Relaxed crystal structures

LiLaSn2 (Cmcm), relaxed in r2SCAN:
{"group": "Cmcm", "cell": {"a": 4.625, "b": 19.242, "c": 4.553}, "sites": [["La", "4c", 0, 0.1075, 0.25], ["Li", "4c", 0, 0.3235, 0.25], ["Sn", "4c", 0, 0.4565, 0.25], ["Sn", "4c", 0, 0.7504, 0.25]]}

BaMgSn2 (Cmcm), relaxed in r2SCAN:
{"group": "Cmcm", "cell": {"a": 5.215, "b": 20.431, "c": 4.764}, "sites": [["Ba", "4c", 0, 0.1008, 0.25], ["Mg", "4c", 0, 0.3241, 0.25], ["Sn", "4c", 0, 0.4611, 0.25], ["Sn", "4c", 0, 0.7543, 0.25]]}

LiBaSn2 (Cmcm), relaxed in r2SCAN:
{"group": "Cmcm", "cell": {"a": 4.814, "b": 21.022, "c": 4.653}, "sites": [["Ba", "4c", 0, 0.107, 0.25], ["Li", "4c", 0, 0.3269, 0.25], ["Sn", "4c", 0, 0.4607, 0.25], ["Sn", "4c", 0, 0.7501, 0.25]]}

LiSrSn2 (Cmcm), relaxed in r2SCAN:
{"group": "Cmcm", "cell": {"a": 4.644, "b": 20.524, "c": 4.538}, "sites": [["Sr", "4c", 0, 0.1057, 0.25], ["Li", "4c", 0, 0.3288, 0.25], ["Sn", "4c", 0, 0.4591, 0.25], ["Sn", "4c", 0, 0.7497, 0.25]]}

LiBaSnGe (Cmcm), relaxed in r2SCAN:
{"group": "Cmcm", "cell": {"a": 4.772, "b": 20.441, "c": 4.341}, "sites": [["Ba", "4c", 0, 0.0965, 0.25], ["Li", "4c", 0, 0.3353, 0.25], ["Ge", "4c", 0, 0.4654, 0.25], ["Sn", "4c", 0, 0.7524, 0.25]]}

LiSrSnGe (Cmcm), relaxed in r2SCAN:
{"group": "Cmcm", "cell": {"a": 4.582, "b": 19.815, "c": 4.263}, "sites": [["Sr", "4c", 0, 0.0951, 0.25], ["Li", "4c", 0, 0.3366, 0.25], ["Ge", "4c", 0, 0.4641, 0.25], ["Sn", "4c", 0, 0.7517, 0.25]]}

NaSrSn2 (Cmcm), relaxed in r2SCAN:
{"group": "Cmcm", "cell": {"a": 4.864, "b": 22.97, "c": 4.516}, "sites": [["Sr", "4c", 0, 0.0861, 0.25], ["Na", "4c", 0, 0.3346, 0.25], ["Sn", "4c", 0, 0.4621, 0.25], ["Sn", "4c", 0, 0.7549, 0.25]]}

LiSrSnSi (Cmcm), relaxed in r2SCAN:
{"group": "Cmcm", "cell": {"a": 4.587, "b": 19.76, "c": 4.18}, "sites": [["Sr", "4c", 0, 0.0941, 0.25], ["Li", "4c", 0, 0.3386, 0.25], ["Si", "4c", 0, 0.4672, 0.25], ["Sn", "4c", 0, 0.7529, 0.25]]}

LiBaPbSn (Cmcm), relaxed in r2SCAN:
{"group": "Cmcm", "cell": {"a": 4.951, "b": 21.09, "c": 4.682}, "sites": [["Ba", "4c", 0, 0.1026, 0.25], ["Li", "4c", 0, 0.3286, 0.25], ["Sn", "4c", 0, 0.4607, 0.25], ["Pb", "4c", 0, 0.7522, 0.25]]}
